Relaxed structures from a DFT study of these cases:
- N on O's site with added H near the interface of amorphous HfO2 on amorphous InGaZn4O7
- N on O's site near the interface of amorphous HfO2 on amorphous InGaZn4O7

They can include metastable forms and reference structures, such as a clean host or a free molecule. Learned potentials proposed many of the starting structures, and made any amorphous part.

A periodic cell (Ga11HHf40In11NO156Zn44, charge +2), relaxed in r2SCAN:
264
Lattice="11 0 0 0 11 0 0 0 26.5684" pbc="T T T"
O 4.397 8.609 0.136
O 10.946 7.112 0.555
O 2.948 6.47 0.672
In 1.443 2.514 0.855
O 9.704 9.486 0.884
O 6.75 8.953 0.951
Zn 7.338 7.105 1.131
Zn 0.136 10.781 1.053
O 6.175 5.541 1.319
Zn 5.925 1.789 1.439
O 1.881 9.976 1.377
O 1.274 4.473 1.482
Zn 2.864 8.363 1.46
O 5.186 10.979 1.515
In 7.986 10.495 1.615
O 10.849 1.558 2.03
Zn 4.425 6.017 1.982
Zn 3.326 0.062 2.119
Zn 10.165 7.921 2.182
O 7.794 1.44 2.312
O 2.627 1.852 2.467
O 5.411 3.236 2.584
Zn 5.517 9.145 2.551
O 8.906 4.124 2.668
Zn 6.94 4.366 2.691
Ga 9.296 2.357 2.78
O 8.419 7.257 2.781
O 4.225 7.794 2.881
Zn 1.467 5.18 3.22
O 3.455 5.407 3.608
O 0.116 6.524 3.638
O 7.043 9.96 3.592
Zn 0.985 1.838 3.716
In 3.723 3.213 3.731
O 10.26 9.187 3.903
O 4 10.562 3.971
In 9.06 5.715 4.114
Zn 5.783 0.251 4.382
O 1.713 3.525 4.432
O 9.959 1.879 4.517
Zn 8.221 8.717 4.483
O 7.103 4.883 4.604
Ga 3.604 7.027 4.628
O 2.193 8.361 4.56
Zn 10.155 10.945 4.73
Ga 0.407 7.97 4.757
O 5.015 2.059 5.024
O 1.286 0.307 5.088
Ga 2.752 10.035 5.152
Zn 6.363 3.359 5.423
O 8.284 7.199 5.657
O 5.064 7.391 5.694
Zn 1.065 4.7 5.911
O 10.066 4.973 5.852
Zn 9.583 3.081 6.096
Zn 6.538 6.153 6.07
O 8.902 10.376 6.103
O 2.412 6.104 6.238
O 6.01 10.867 6.381
Ga 1.194 1.369 6.634
O 0.104 7.945 6.565
O 7.776 2.423 6.707
Zn 5.376 8.996 6.716
Zn 4.686 1.329 6.782
O 5.363 4.508 6.827
Ga 7.704 0.5 6.923
O 0.478 3.016 6.922
O 3.308 9.51 6.871
In 9.486 6.591 7.314
O 2.861 1.15 7.404
Zn 10.231 9.578 7.384
Zn 3.732 5.301 7.474
Zn 1.989 7.679 7.535
O 0.093 0.335 7.696
O 7.65 5.541 7.926
In 6.644 3.655 8.321
O 6.368 8.358 8.317
O 5.236 2.049 8.533
Ga 2.665 10.473 8.453
O 7.7 0.281 8.74
Zn 0.654 3.907 8.714
O 10.711 5.598 8.72
O 3.48 6.931 8.814
O 9.418 8.401 8.755
O 1.443 9.119 8.814
O 2.621 4.162 8.877
Zn 3.297 2.36 9.2
Ga 0.232 0.958 9.435
Zn 4.647 8.377 9.393
Zn 5.762 0.514 9.58
In 6.758 6.474 9.559
O 4.192 10.264 9.589
O 2.039 0.792 9.83
O 10.68 2.631 9.809
In 7.731 9.355 9.796
O 5.329 4.935 9.915
O 7.405 3.16 10.33
In 10.966 8.975 10.331
Zn 8.254 1.367 10.422
In 3.286 5.559 10.419
Ga 10.293 5.943 10.45
O 10.105 10.913 10.39
O 6.057 8.015 10.809
O 8.434 6.149 10.861
O 4.045 2.095 11.084
Zn 5.557 3.333 11.081
O 0.551 7.129 11.081
O 6.894 10.989 11.092
O 8.962 8.899 11.499
In 3.304 10.992 11.521
Zn 8.416 4.288 11.619
O 10.416 4.584 11.716
Zn 10.707 2.649 11.772
O 1.584 9.79 11.926
O 2.297 4.643 12.045
O 3.746 6.902 12.113
Zn 2.078 7.952 12.193
Zn 9.4 10.674 12.249
O 9.023 1.641 12.294
Zn 2.688 2.717 12.338
Zn 8.355 7.412 12.533
Ga 5.209 7.99 12.503
O 4.726 9.775 12.587
O 0.992 1.872 12.948
O 5.289 4.208 12.923
Zn 6.331 10.966 12.973
Zn 0.498 5.504 13.075
H 5.649 3.307 13.253
O 6.581 7.131 13.407
O 3.492 0.81 13.585
O 8.212 4.163 13.557
Zn 3.431 5.173 13.59
N 6.311 1.807 13.749
Zn 1.071 10.9 13.691
O 1.399 7.118 13.793
Ga 8.13 2.308 13.862
Zn 6.586 5.229 13.928
O 9.581 6.681 13.882
O 10.21 10.009 13.869
O 3.005 3.218 14.29
Zn 10.762 8.17 14.321
O 7.111 9.668 14.303
Zn 4.029 10.147 14.547
O 10.955 4.292 14.666
O 4.489 8.219 14.769
Hf 4.644 2.05 14.916
Hf 1.162 2.716 14.95
O 2.127 9.68 14.904
O 9.238 1.545 15.149
Hf 8.725 10.374 15.347
Hf 9.294 5.274 15.355
O 3.104 5.733 15.426
Hf 2.549 7.684 15.479
Hf 6.504 7.889 15.534
O 0.974 0.888 15.592
O 7.262 5.941 15.622
O 4.652 0.502 16.139
O 5.071 3.706 16.053
O 8.46 8.38 16.092
O 8.193 3.796 16.239
O 0.617 7.931 16.169
O 7.506 0.467 16.572
O 10.239 10.027 16.606
O 1.91 3.278 16.772
Hf 1.298 10.285 16.871
O 5.321 6.512 17.022
Hf 3.409 4.643 17.141
O 9.803 6.046 17.144
O 5.896 9.038 17.086
Hf 8.724 2.081 17.195
O 2.88 8.768 17.228
Hf 6.593 4.72 17.376
Hf 10.053 8.061 17.451
Hf 5.854 10.999 17.738
O 10.266 3.525 18.044
O 1.93 0.696 18.089
Hf 4.446 7.886 18.223
O 10.127 1.042 18.3
O 7.242 2.838 18.324
O 2.951 6.227 18.327
Hf 0.909 2.31 18.513
O 4.895 4.248 18.52
O 0.293 9.402 18.647
O 7.675 5.798 18.75
O 8.732 8.651 18.93
O 7.483 0.233 19.049
O 4.724 9.829 19.03
O 5.088 1.458 19.23
O 2.314 3.79 19.213
Hf 9.563 5.098 19.19
O 0.298 6.847 19.363
Hf 9.367 10.589 19.578
O 5.627 7.37 19.848
Hf 4.177 3.207 20.099
Hf 1.84 5.659 20.101
Hf 7.202 1.965 20.297
Hf 7.651 7.655 20.299
O 8.646 3.614 20.37
Hf 1.058 8.745 20.361
O 0.625 1.977 20.515
O 2.758 7.558 20.63
O 2.387 10.289 20.587
Hf 4.347 10.949 20.597
O 10.944 4.654 20.739
O 8.976 1.109 20.856
O 8.967 6.372 20.961
O 5.897 3.382 21.117
O 10.876 10.324 21.063
O 3.323 1.653 21.206
O 3.578 4.979 21.201
O 8.35 9.498 21.307
O 6.166 0.505 21.454
Hf 10.01 2.727 21.568
Hf 4.688 7.365 21.682
Hf 1.572 0.696 21.851
O 4.71 9.422 21.93
O 10.96 7.972 22.067
O 6.712 7.958 22.165
O 1.403 5.923 22.322
Hf 10.231 5.892 22.479
O 7.882 2.529 22.701
O 5.769 5.862 22.652
Hf 6.623 10.008 22.703
Hf 9.903 9.84 22.861
O 10.834 1.147 22.961
O 1.741 3.247 22.975
Hf 6.525 4.037 22.963
O 1.609 9.724 23.042
O 10.319 3.928 23.205
Hf 2.963 4.684 23.154
O 3.567 7.23 23.373
O 8.29 5.444 23.497
Hf 1.545 7.704 23.467
O 4.625 3.47 23.639
O 8.296 10.863 23.579
O 2.363 0.982 23.805
O 8.848 8.229 23.779
Hf 7.107 7.065 24.111
O 5.736 0.605 24.252
Hf 0.556 2.46 24.493
O 10.969 6.714 24.484
O 6.08 8.884 24.509
Hf 7.741 1.461 24.666
O 10.77 9.669 24.77
Hf 4.054 1.869 24.85
Zn 9.129 4.102 24.868
O 2.461 5.648 24.884
O 7.167 3.544 24.991
Hf 1.836 10.418 25.046
O 9.529 2.128 25.125
O 5.598 6.101 25.266
O 2.158 8.395 25.286
Hf 3.9 7.138 25.492
O 2.416 2.893 25.611
O 10.992 4.092 25.737
Hf 9.848 8.088 25.655
O 3.675 0.027 25.777
O 8.164 7.017 25.932
O 0.791 0.89 26.048
Hf 5.563 10.169 26.063
O 7.305 0.349 26.327
Zn 5.914 4.408 26.273
O 5.153 2.606 26.387
Hf 1.085 5.636 26.415

A periodic cell (Ga11HHf40In11NO156Zn44, charge +2), relaxed in r2SCAN:
264
Lattice="11 0 0 0 11 0 0 0 26.5684" pbc="T T T"
O 4.399 8.602 0.128
O 10.939 7.108 0.561
O 2.948 6.465 0.666
In 1.431 2.52 0.856
O 9.699 9.482 0.892
O 6.742 8.947 0.957
Zn 7.332 7.099 1.135
Zn 0.124 10.785 1.052
O 6.168 5.539 1.322
O 1.882 9.98 1.332
Zn 5.913 1.785 1.442
Zn 2.862 8.363 1.448
O 1.267 4.48 1.482
O 5.18 10.974 1.509
In 7.978 10.489 1.621
O 10.833 1.562 2.029
Zn 4.414 6.012 1.986
Zn 3.317 0.064 2.109
Zn 10.149 7.913 2.191
O 7.778 1.438 2.307
O 2.612 1.85 2.467
O 5.378 3.244 2.562
Zn 5.508 9.143 2.555
O 8.877 4.122 2.685
Zn 6.911 4.361 2.714
Ga 9.277 2.357 2.787
O 8.403 7.254 2.79
O 4.211 7.795 2.879
Zn 1.453 5.182 3.223
O 3.443 5.409 3.612
O 0.098 6.519 3.645
O 7.031 9.957 3.596
Zn 0.968 1.84 3.715
In 3.711 3.211 3.738
O 10.242 9.183 3.914
O 3.986 10.567 3.965
In 9.032 5.717 4.128
Zn 5.771 0.248 4.389
O 1.698 3.527 4.433
O 9.941 1.878 4.522
Zn 8.206 8.732 4.52
O 7.069 4.881 4.622
Ga 3.591 7.029 4.633
O 2.178 8.363 4.561
Zn 10.141 10.945 4.737
Ga 0.393 7.965 4.765
O 5.013 2.068 5.022
O 1.271 0.307 5.082
Ga 2.74 10.039 5.15
Zn 6.361 3.358 5.487
O 8.25 7.195 5.676
O 5.046 7.392 5.706
Zn 1.042 4.702 5.912
O 10.04 4.974 5.862
Zn 9.559 3.079 6.11
Zn 6.51 6.145 6.101
O 8.873 10.37 6.1
O 2.391 6.108 6.237
O 5.998 10.863 6.385
Ga 1.177 1.369 6.631
O 0.081 7.937 6.57
O 7.76 2.43 6.727
Zn 5.358 8.994 6.744
Zn 4.668 1.322 6.774
Ga 7.688 0.51 6.934
O 0.459 3.016 6.917
O 5.343 4.516 6.869
O 3.299 9.514 6.868
In 9.457 6.582 7.331
O 2.844 1.151 7.393
Zn 10.212 9.575 7.377
Zn 3.703 5.312 7.484
Zn 1.98 7.686 7.534
O 0.067 0.334 7.683
O 7.613 5.54 7.969
In 6.582 3.668 8.414
O 6.347 8.364 8.353
O 5.214 2.042 8.514
Ga 2.661 10.481 8.45
O 7.701 0.302 8.749
Zn 0.625 3.897 8.713
O 10.674 5.582 8.734
O 3.462 6.935 8.825
O 9.4 8.397 8.75
O 1.435 9.127 8.803
O 2.591 4.17 8.876
Zn 3.295 2.378 9.211
Ga 0.22 0.939 9.428
Zn 4.628 8.374 9.442
Zn 5.752 0.55 9.604
In 6.735 6.488 9.605
O 4.187 10.27 9.588
O 2.029 0.797 9.821
O 10.657 2.611 9.803
In 7.725 9.366 9.798
O 5.299 4.951 9.982
In 10.954 8.947 10.308
Zn 8.248 1.38 10.445
O 7.327 3.15 10.425
In 3.223 5.562 10.43
O 10.103 10.877 10.374
Ga 10.271 5.931 10.469
O 8.418 6.136 10.884
O 6.027 8.013 10.863
O 4.049 2.122 11.06
O 0.562 7.11 11.053
O 6.894 10.974 11.083
Zn 5.488 3.479 11.302
O 8.943 8.877 11.511
In 3.317 10.993 11.505
Zn 8.402 4.283 11.655
O 10.404 4.567 11.724
Zn 10.756 2.644 11.758
O 1.579 9.804 11.922
O 2.27 4.601 12.066
O 3.687 6.898 12.102
Zn 2.045 7.967 12.195
Zn 9.444 10.644 12.244
O 9.096 1.613 12.289
Zn 2.708 2.677 12.395
Zn 8.285 7.401 12.558
Ga 5.156 7.936 12.572
O 4.714 9.75 12.603
H 6.357 2.012 12.754
O 0.986 1.841 12.978
Zn 6.429 10.719 12.96
Zn 0.555 5.442 13.071
O 5.112 4.025 13.157
O 6.525 7.003 13.42
O 3.588 0.905 13.477
O 8.196 4.108 13.582
Zn 3.469 5.141 13.595
N 6.51 1.597 13.678
Zn 1.068 10.875 13.69
O 1.376 7.107 13.788
Ga 8.293 2.261 13.9
O 9.532 6.673 13.889
O 10.215 9.981 13.89
Zn 6.477 5.059 13.979
Zn 10.737 8.123 14.324
O 7.192 9.512 14.283
O 2.918 3.202 14.376
O 10.93 4.28 14.643
Zn 4.064 10.233 14.555
Hf 4.731 2.231 14.726
O 4.506 8.215 14.726
O 2.179 9.698 14.876
Hf 1.093 2.677 14.991
O 9.376 1.545 15.207
Hf 9.272 5.253 15.336
O 3.107 5.743 15.434
Hf 2.566 7.697 15.432
Hf 8.75 10.306 15.374
Hf 6.516 7.827 15.526
O 1.003 0.831 15.606
O 7.252 5.878 15.618
O 4.739 0.65 15.995
O 5.088 3.744 16.051
O 8.474 8.332 16.134
O 8.199 3.751 16.248
O 0.633 7.956 16.162
O 7.507 0.485 16.477
O 10.232 10.003 16.656
O 1.838 3.294 16.806
Hf 1.31 10.258 16.874
O 5.364 6.55 17.018
O 5.879 9.089 17.008
Hf 3.381 4.632 17.13
O 9.814 6.003 17.136
Hf 8.726 2.049 17.227
O 2.895 8.761 17.196
Hf 6.6 4.712 17.383
Hf 10.094 8.005 17.48
Hf 5.843 0.051 17.649
O 1.952 0.673 18.097
O 10.248 3.488 18.088
Hf 4.468 7.914 18.19
O 10.167 1.014 18.301
O 7.237 2.861 18.333
O 2.959 6.22 18.325
Hf 0.919 2.286 18.523
O 4.883 4.259 18.509
O 0.325 9.371 18.659
O 7.683 5.813 18.762
O 8.748 8.64 18.933
O 7.518 0.285 18.952
O 4.734 9.868 18.967
O 5.093 1.474 19.205
O 2.314 3.783 19.227
Hf 9.569 5.089 19.195
O 0.269 6.813 19.329
Hf 9.366 10.574 19.567
O 5.623 7.395 19.833
Hf 4.181 3.211 20.089
Hf 1.84 5.656 20.09
Hf 7.2 1.97 20.28
Hf 7.653 7.638 20.286
O 8.635 3.618 20.391
Hf 1.068 8.754 20.382
O 0.629 1.972 20.529
O 2.746 7.55 20.637
O 2.395 10.286 20.592
Hf 4.356 10.951 20.56
O 10.943 4.646 20.75
O 8.971 1.107 20.834
O 8.967 6.365 20.974
O 5.897 3.378 21.116
O 10.874 10.326 21.064
O 3.333 1.648 21.196
O 3.582 4.987 21.198
O 8.344 9.501 21.294
O 6.177 0.492 21.413
Hf 10.007 2.717 21.57
Hf 4.688 7.355 21.668
Hf 1.582 0.697 21.857
O 4.718 9.417 21.894
O 10.961 7.963 22.068
O 6.715 7.949 22.156
O 1.403 5.915 22.323
Hf 10.233 5.882 22.482
O 5.776 5.855 22.641
O 7.883 2.517 22.707
Hf 6.623 10.001 22.68
Hf 9.908 9.834 22.863
O 10.834 1.14 22.964
O 1.748 3.233 22.972
Hf 6.528 4.03 22.961
O 1.603 9.717 23.046
Hf 2.962 4.677 23.148
O 10.321 3.916 23.21
O 3.575 7.235 23.369
O 8.292 5.432 23.507
Hf 1.549 7.694 23.468
O 4.627 3.468 23.637
O 8.295 10.854 23.57
O 2.361 0.973 23.811
O 8.853 8.22 23.775
Hf 7.108 7.063 24.104
O 5.738 0.605 24.239
Hf 0.557 2.453 24.494
O 10.971 6.708 24.49
O 6.08 8.881 24.497
Hf 7.739 1.447 24.663
Hf 4.054 1.865 24.845
O 10.765 9.669 24.777
Zn 9.128 4.089 24.868
O 2.461 5.646 24.875
O 7.167 3.533 24.994
O 9.527 2.124 25.128
Hf 1.835 10.41 25.06
O 5.602 6.091 25.259
O 2.155 8.385 25.288
Hf 3.905 7.13 25.486
O 2.419 2.887 25.613
O 10.996 4.085 25.739
Hf 9.846 8.085 25.658
O 3.681 0.022 25.77
O 8.156 7.024 25.934
O 0.788 0.891 26.049
Hf 5.565 10.162 26.055
O 7.309 0.331 26.321
Zn 5.918 4.405 26.277
O 5.162 2.599 26.38
Hf 1.083 5.64 26.411

A periodic cell (Ga11HHf40In11NO156Zn44), relaxed in r2SCAN:
264
Lattice="11 0 0 0 11 0 0 0 26.5684" pbc="T T T"
O 4.386 8.601 0.144
O 10.943 7.103 0.555
O 2.946 6.463 0.666
In 1.458 2.503 0.849
O 6.769 8.957 0.919
O 9.712 9.484 0.873
Zn 7.335 7.098 1.116
Zn 0.151 10.771 1.056
O 6.17 5.537 1.318
Zn 5.898 1.782 1.43
O 1.279 4.466 1.48
Zn 2.857 8.354 1.455
O 1.86 9.953 1.483
O 5.165 10.968 1.523
In 7.986 10.501 1.586
O 10.851 1.56 2.029
Zn 4.424 6.011 1.974
Zn 3.321 0.051 2.153
Zn 10.163 7.919 2.178
O 7.796 1.433 2.312
O 2.62 1.851 2.477
Zn 5.532 9.135 2.509
O 5.401 3.228 2.587
O 8.898 4.119 2.68
Zn 6.923 4.358 2.696
Ga 9.295 2.354 2.777
O 8.421 7.252 2.784
O 4.234 7.795 2.883
Zn 1.469 5.175 3.219
O 3.45 5.414 3.614
O 0.115 6.513 3.649
O 7.043 9.953 3.581
Zn 0.981 1.837 3.716
In 3.73 3.208 3.737
O 10.254 9.179 3.909
O 3.992 10.58 4.008
In 9.043 5.71 4.121
Zn 5.789 0.24 4.382
O 1.715 3.523 4.441
O 9.955 1.879 4.519
Zn 8.208 8.691 4.454
O 7.089 4.885 4.621
Ga 3.615 7.041 4.612
O 2.19 8.358 4.577
Zn 10.138 10.942 4.727
Ga 0.402 7.963 4.763
O 5.023 2.061 5.037
O 1.271 0.301 5.093
Ga 2.741 10.036 5.169
Zn 6.36 3.366 5.465
O 8.273 7.201 5.67
O 5.049 7.388 5.717
Zn 1.052 4.698 5.913
O 10.051 4.97 5.861
Zn 9.564 3.077 6.102
Zn 6.526 6.148 6.091
O 8.895 10.395 6.113
O 2.388 6.101 6.255
O 6.013 10.855 6.386
Ga 1.183 1.363 6.639
O 0.092 7.943 6.571
O 7.768 2.433 6.729
Zn 5.369 8.993 6.744
Zn 4.677 1.309 6.775
Ga 7.694 0.514 6.941
O 0.462 3.009 6.921
O 5.348 4.509 6.868
O 3.301 9.507 6.886
In 9.466 6.586 7.324
O 2.851 1.145 7.403
Zn 10.211 9.576 7.378
Zn 3.715 5.313 7.48
Zn 1.992 7.685 7.535
O 0.089 0.324 7.702
O 7.627 5.538 7.967
In 6.59 3.662 8.402
O 6.352 8.363 8.352
O 5.229 2.032 8.51
Ga 2.664 10.477 8.467
Zn 0.635 3.897 8.712
O 10.678 5.58 8.732
O 7.707 0.301 8.756
O 3.475 6.932 8.829
O 9.405 8.398 8.753
O 1.444 9.116 8.819
O 2.598 4.165 8.876
Zn 3.309 2.374 9.21
Ga 0.231 0.939 9.443
Zn 4.637 8.374 9.453
Zn 5.749 0.557 9.631
In 6.742 6.483 9.599
O 4.193 10.267 9.597
O 2.037 0.793 9.834
O 10.669 2.614 9.806
In 7.723 9.364 9.803
O 5.307 4.947 9.977
In 10.958 8.95 10.319
O 7.335 3.15 10.419
In 3.232 5.556 10.432
O 10.106 10.882 10.384
Zn 8.247 1.377 10.451
Ga 10.274 5.93 10.467
O 8.424 6.134 10.882
O 6.044 8.003 10.86
O 4.067 2.12 11.045
O 0.561 7.107 11.055
O 6.902 10.969 11.095
Zn 5.492 3.476 11.299
O 8.948 8.873 11.508
In 3.328 10.99 11.53
Zn 8.402 4.283 11.657
O 10.404 4.568 11.724
Zn 10.756 2.646 11.764
O 1.578 9.8 11.917
O 2.266 4.603 12.06
O 3.694 6.898 12.088
Zn 2.057 7.968 12.194
Zn 9.427 10.644 12.249
O 9.094 1.617 12.293
Zn 2.712 2.675 12.389
Zn 8.289 7.402 12.562
Ga 5.161 7.935 12.576
O 4.707 9.732 12.596
H 6.356 2.013 12.766
O 0.987 1.835 12.972
Zn 6.402 10.719 12.978
O 5.106 4.028 13.149
Zn 0.552 5.448 13.073
O 6.534 6.995 13.411
O 3.616 0.923 13.467
O 8.19 4.108 13.578
Zn 3.458 5.13 13.604
N 6.511 1.6 13.689
Zn 1.061 10.87 13.692
O 1.385 7.109 13.784
Ga 8.291 2.262 13.911
O 9.54 6.672 13.89
O 10.211 9.974 13.883
Zn 6.468 5.055 13.981
Zn 10.748 8.12 14.343
O 7.196 9.505 14.28
O 2.904 3.217 14.382
O 10.92 4.28 14.637
Zn 4.058 10.241 14.58
Hf 4.714 2.22 14.717
O 4.516 8.191 14.725
O 2.171 9.693 14.877
Hf 1.09 2.678 14.984
O 9.377 1.542 15.212
Hf 9.265 5.254 15.342
O 3.097 5.742 15.439
Hf 2.577 7.699 15.435
Hf 8.752 10.294 15.378
Hf 6.507 7.825 15.527
O 1.009 0.834 15.6
O 7.246 5.875 15.614
O 4.739 0.664 16.017
O 5.073 3.748 16.044
O 8.472 8.327 16.137
O 8.192 3.743 16.24
O 0.645 7.92 16.172
O 7.515 0.472 16.485
O 10.252 9.982 16.631
O 1.821 3.296 16.805
Hf 1.315 10.262 16.873
O 5.365 6.553 17.022
O 5.878 9.092 17.008
Hf 3.368 4.626 17.13
O 9.807 6.007 17.134
Hf 8.723 2.048 17.238
O 2.903 8.769 17.196
Hf 6.591 4.701 17.382
Hf 10.102 8.009 17.483
Hf 5.846 0.056 17.658
O 1.948 0.683 18.091
O 10.24 3.495 18.078
Hf 4.469 7.91 18.196
O 10.163 1.012 18.292
O 7.233 2.86 18.339
O 2.96 6.222 18.322
Hf 0.905 2.289 18.517
O 4.874 4.256 18.504
O 7.671 5.795 18.744
O 0.328 9.379 18.658
O 8.745 8.652 18.926
O 7.514 0.296 18.962
O 4.738 9.868 18.969
O 5.086 1.475 19.205
O 2.307 3.789 19.217
Hf 9.553 5.091 19.188
O 0.271 6.827 19.32
Hf 9.366 10.588 19.567
O 5.625 7.404 19.839
Hf 4.178 3.215 20.091
Hf 1.83 5.657 20.092
Hf 7.199 1.975 20.314
Hf 7.652 7.675 20.304
O 8.635 3.622 20.39
Hf 1.063 8.756 20.387
O 0.624 1.98 20.522
O 2.743 7.552 20.627
O 2.388 10.295 20.57
Hf 4.347 10.955 20.557
O 10.936 4.654 20.74
O 8.975 1.105 20.841
O 8.968 6.385 20.941
O 5.887 3.396 21.112
O 10.87 10.328 21.061
O 3.326 1.652 21.188
O 3.562 4.98 21.196
O 8.339 9.502 21.288
O 6.162 0.494 21.418
Hf 10.004 2.723 21.572
Hf 4.679 7.36 21.677
Hf 1.575 0.7 21.848
O 4.698 9.427 21.896
O 10.944 7.967 22.068
O 6.698 7.968 22.168
O 1.394 5.921 22.319
Hf 10.207 5.877 22.475
O 5.735 5.863 22.647
O 7.846 2.513 22.674
Hf 6.581 10.022 22.72
Hf 9.874 9.851 22.853
O 10.829 1.135 22.951
O 1.726 3.235 22.958
Hf 6.535 4.048 22.977
O 1.629 9.704 23.014
Hf 2.946 4.661 23.148
O 10.292 3.922 23.207
O 8.267 5.468 23.447
O 3.559 7.266 23.37
Hf 1.528 7.692 23.469
O 4.616 3.463 23.634
O 8.272 10.869 23.564
O 2.352 0.977 23.792
O 8.825 8.249 23.786
Hf 7.097 7.058 24.102
O 5.716 0.576 24.231
Hf 0.531 2.452 24.491
O 10.948 6.703 24.483
O 6.043 8.871 24.511
Hf 7.749 1.491 24.658
O 10.769 9.659 24.743
Hf 4.054 1.868 24.858
Zn 9.13 4.125 24.904
O 2.45 5.659 24.867
O 7.173 3.561 24.977
Hf 1.832 10.414 25.013
O 9.536 2.079 25.112
O 5.587 6.096 25.26
O 2.135 8.393 25.292
Hf 3.901 7.146 25.481
O 2.389 2.897 25.59
Hf 9.839 8.082 25.647
O 10.977 4.09 25.745
O 3.656 0.009 25.771
O 8.177 6.986 25.917
O 0.807 0.867 26.057
Hf 5.552 10.167 26.068
O 7.277 0.374 26.32
Zn 5.899 4.385 26.272
O 5.101 2.588 26.383
Hf 1.083 5.63 26.41
